Relaxed structures: Fm-3m Ag(111) on P-3m1 Cs2PtC2(10-10)

4 cells of Ag(111) on 1 of Cs2PtC2(10-10), with [1-21] along [0001]; the film is strained by +4.0% and −2.4% in the plane and −0.4% along its normal. The learned potential PET-MAD placed the film on the substrate, for up to three pairs of terminations. DFT then relaxed up to 6 Å on each side of the interface, with the rest of the substrate held and the rest of the film rigid, and the same atoms of each slab alone.

The slab of P-3m1 Cs2PtC2(10-10) alone (10 C, 10 Cs and 5 Pt atoms), relaxed in r2SCAN+rVV10:
25
Lattice="5.1987 0 0 0 5.6382 0 0 0 35.84" pbc="T T F"
Cs 3.608 2.84 6.585
Pt 0.29 0.009 8.146
C 2.255 0.009 8.157
C 3.522 0.014 8.177
Cs 1.432 2.823 9.831
Cs 3.76 0 11.399
Pt 0 2.819 13.027
C 1.965 2.819 13.027
C 3.234 2.819 13.027
Cs 1.439 0 14.655
Cs 3.76 2.819 16.282
Pt 0 0 17.91
C 1.965 0 17.91
C 3.234 0 17.91
Cs 1.439 2.819 19.537
Cs 3.76 0 21.165
Pt 0 2.819 22.793
C 1.965 2.819 22.793
C 3.234 2.819 22.793
Cs 1.425 5.633 24.441
Cs 3.756 2.806 25.998
C 1.702 5.62 27.691
C 2.973 5.62 27.71
Pt 4.937 5.621 27.698
Cs 1.541 2.799 29.212

The strained slab of Fm-3m Ag(111) alone (20 Ag atoms), relaxed in r2SCAN+rVV10:
20
Lattice="5.1987 0 0 0 5.6382 0 0 0 22.4" pbc="T T F"
Ag 1.32 0.032 6.534
Ag 3.918 1.441 6.536
Ag 1.317 2.852 6.536
Ag 3.918 4.262 6.537
Ag 4.854 0.032 8.876
Ag 2.252 1.441 8.876
Ag 4.846 2.852 8.877
Ag 2.251 4.261 8.876
Ag 3.191 0.033 11.203
Ag 0.592 1.443 11.203
Ag 3.191 2.852 11.203
Ag 0.592 4.262 11.203
Ag 1.532 0.032 13.526
Ag 4.131 1.442 13.526
Ag 1.532 2.852 13.526
Ag 4.131 4.261 13.526
Ag 5.076 0.033 15.866
Ag 2.476 1.442 15.866
Ag 5.076 2.852 15.866
Ag 2.476 4.261 15.866
